Relaxed crystal structures

Y5Cu2 (C2/c), relaxed in r2SCAN:
{"group": "C2/c", "cell": {"a": 16.592, "b": 6.576, "c": 6.884, "beta": 96.02}, "sites": [["Y", "4e", 0, 0.0569, 0.25], ["Y", "8f", 0.0948, 0.3896, 0.9393], ["Y", "8f", 0.2185, 0.059, 0.3034], ["Cu", "8f", 0.1093, 0.2061, 0.5591]]}

Ba2Cu6As3 (P-62m), relaxed in r2SCAN:
{"group": "P-62m", "cell": {"a": 7.996, "c": 4.227}, "sites": [["Ba", "2c", "1/3", "2/3", 0], ["Cu", "3f", 0.1828, 0, 0], ["Cu", "3g", 0.8101, 0, 0.5], ["As", "3g", 0.3423, 0, 0.5]]}

Y3Co3Cu (Cmcm), relaxed in r2SCAN:
{"group": "Cmcm", "cell": {"a": 4.337, "b": 9.946, "c": 12.161}, "sites": [["Y", "4c", 0, 0.0155, 0.25], ["Y", "8f", 0, 0.274, 0.6045], ["Co", "4c", 0, 0.322, 0.25], ["Co", "8f", 0, 0.4351, 0.0851], ["Cu", "4a", 0, 0, 0]]}

TiCu3Zn (Cmcm), relaxed in r2SCAN:
{"group": "Cmcm", "cell": {"a": 4.296, "b": 13.811, "c": 4.3}, "sites": [["Ti", "4c", 0, 0.1466, 0.25], ["Cu", "4c", 0, 0.5436, 0.25], ["Cu", "4c", 0, 0.7509, 0.25], ["Cu", "4c", 0, 0.9525, 0.25], ["Zn", "4c", 0, 0.3519, 0.25]]}

TiCu3Ag (Pnma), no spin, relaxed in r2SCAN:
{"group": "Pnma", "cell": {"a": 4.552, "b": 4.433, "c": 13.361}, "sites": [["Ti", "4c", 0.32, 0.25, 0.3975], ["Ag", "4c", 0.3175, 0.25, 0.6032], ["Cu", "4c", 0.3287, 0.25, -0.0008], ["Cu", "4c", 0.3354, 0.25, 0.2051], ["Cu", "4c", 0.3251, 0.25, 0.7985]]}

Li2CuGa3 (C2/c), relaxed in r2SCAN:
{"group": "C2/c", "cell": {"a": 7.08, "b": 7.416, "c": 7.109, "beta": 105.47}, "sites": [["Li", "8f", 0.1274, 0.2445, 0.127], ["Cu", "4e", 0, 0.5817, 0.25], ["Ga", "4e", 0, 0.9075, 0.25], ["Ga", "8f", 0.2242, 0.4195, 0.5124]]}

Li2CuGa3 (P3m1), relaxed in r2SCAN:
{"group": "P3m1", "cell": {"a": 4.261, "c": 10.809}, "sites": [["Li", "1a", 0, 0, 0], ["Ga", "1b", "1/3", "2/3", 0.0971], ["Cu", "1c", "2/3", "1/3", 0.1557], ["Ga", "1a", 0, 0, 0.2458], ["Li", "1b", "1/3", "2/3", 0.335], ["Ga", "1c", "2/3", "1/3", 0.4119], ["Cu", "1a", 0, 0, 0.4887], ["Ga", "1b", "1/3", "2/3", 0.5746], ["Li", "1c", "2/3", "1/3", 0.6546], ["Li", "1a", 0, 0, 0.7375], ["Ga", "1b", "1/3", "2/3", 0.8287], ["Ga", "1c", "2/3", "1/3", 0.9064]]}

Ca2Cu3 (Cmce), relaxed in r2SCAN:
{"group": "Cmce", "cell": {"a": 5.091, "b": 9.854, "c": 7.867}, "sites": [["Ca", "8f", 0, 0.1602, 0.4034], ["Cu", "4a", 0, 0, 0], ["Cu", "8e", 0.25, 0.4131, 0.25]]}

Ca2Cu3 (Cmcm), relaxed in r2SCAN:
{"group": "Cmcm", "cell": {"a": 3.994, "b": 25.417, "c": 4.158}, "sites": [["Ca", "4c", 0, 0.0695, 0.25], ["Ca", "4c", 0, 0.7979, 0.25], ["Cu", "4c", 0, 0.3828, 0.25], ["Cu", "4c", 0, 0.4767, 0.25], ["Cu", "4c", 0, 0.6661, 0.25]]}
